Relaxed point defects in SrNb8O14 (Pbam)

Each is one defect in a periodic cell, named by the atoms that it adds and removes. Nearby atoms may have rearranged, and its site needn't be the most stable one. Unless it was free, the lattice is the bulk crystal's, which may come from another functional.

One O vacancy (Nb32O55Sr4), relaxed in r2SCAN:
91
Lattice="9.2551 0 5.9489 -9.2551 0 5.9489 0 -10.2815 -5.9489" pbc="T T T"
Nb -1.082 -8.604 -2.974
O 2.481 -8.422 -2.974
O 0.027 -5.194 -2.974
O -2.199 -9.404 -1.473
O -0.042 -7.761 -1.462
O 4.577 -7.687 -1.466
Nb -5.764 -9.498 -1.378
Nb 3.479 -9.492 -1.375
O 2.427 -6.054 -1.418
Nb -1.138 -5.932 -1.369
Nb 1.185 -4.341 -1.426
O -7.078 -8.762 -0.018
O 2.177 -8.762 0.018
Nb -3.52 -8.587 0.008
Nb 5.735 -8.587 -0.008
Nb 1.126 -6.854 0.002
O -2.417 -6.707 0.005
Sr -4.606 -5.168 -0.003
Sr 4.649 -5.168 0.003
O 2.467 -3.614 -0.025
Nb -1.072 -3.447 -0.019
Sr -0.022 0.001 0.053
Nb -5.777 -9.492 1.375
Nb 3.491 -9.498 1.378
O -6.828 -6.054 1.418
Nb -1.139 -5.927 1.376
Nb 1.18 -4.353 1.365
O -2.208 -9.395 1.463
O 7.056 -9.404 1.473
O -0.035 -7.757 1.478
O 9.214 -7.761 1.462
O -4.678 -7.687 1.466
O 4.585 -7.686 1.471
O 2.426 -6.035 1.463
O -2.385 -4.255 1.465
O -4.561 -2.615 1.484
O 0.074 -2.54 1.462
O 2.23 -0.907 1.461
Nb -1.102 -8.589 2.974
O 2.481 -8.446 2.974
O -2.164 -6.994 2.974
O 7.113 -6.986 2.974
Nb -5.744 -6.776 2.974
Nb 3.549 -6.818 2.974
O 4.638 -5.154 2.974
O -4.632 -5.125 2.974
O 0.026 -5.143 2.974
Nb -3.494 -3.471 2.974
Nb 5.725 -3.474 2.974
O 2.156 -3.314 2.974
O -2.443 -1.85 2.974
Nb 1.101 -1.671 2.974
O -4.607 -0.009 2.974
O 0.02 -0.007 2.974
O 4.631 -0.015 2.974
O -7.001 -0.938 4.435
O -2.208 -9.395 4.486
O -0.035 -7.757 4.471
O 4.585 -7.686 4.478
O 2.426 -6.035 4.486
O -2.385 -4.255 4.484
O 6.864 -4.265 4.474
O -4.561 -2.615 4.465
O 4.692 -2.618 4.484
O -9.154 -2.539 4.487
O 0.074 -2.54 4.487
O 2.23 -0.907 4.488
Nb -1.139 -5.927 4.573
Nb 1.18 -4.353 4.583
Nb -3.451 -0.796 4.576
Nb 5.798 -0.792 4.573
Nb 1.126 -6.854 5.946
O -2.417 -6.707 5.944
Nb -5.712 -1.715 5.95
Nb 3.543 -1.715 5.948
O 7.084 -1.567 5.945
Sr -0.022 0.001 5.896
O 2.467 -3.614 5.974
Nb -1.072 -3.447 5.968
O -2.171 -1.567 5.952
Nb -1.138 -5.932 7.317
Nb -3.457 -0.792 7.324
Nb 5.804 -0.796 7.322
O -2.391 -4.265 7.423
Nb 1.185 -4.341 7.375
O -4.563 -2.618 7.414
O 0.101 -2.539 7.411
O 2.254 -0.938 7.462
O -2.464 -1.863 8.923
Nb 1.078 -1.579 8.923
O -0.114 -0.097 8.923
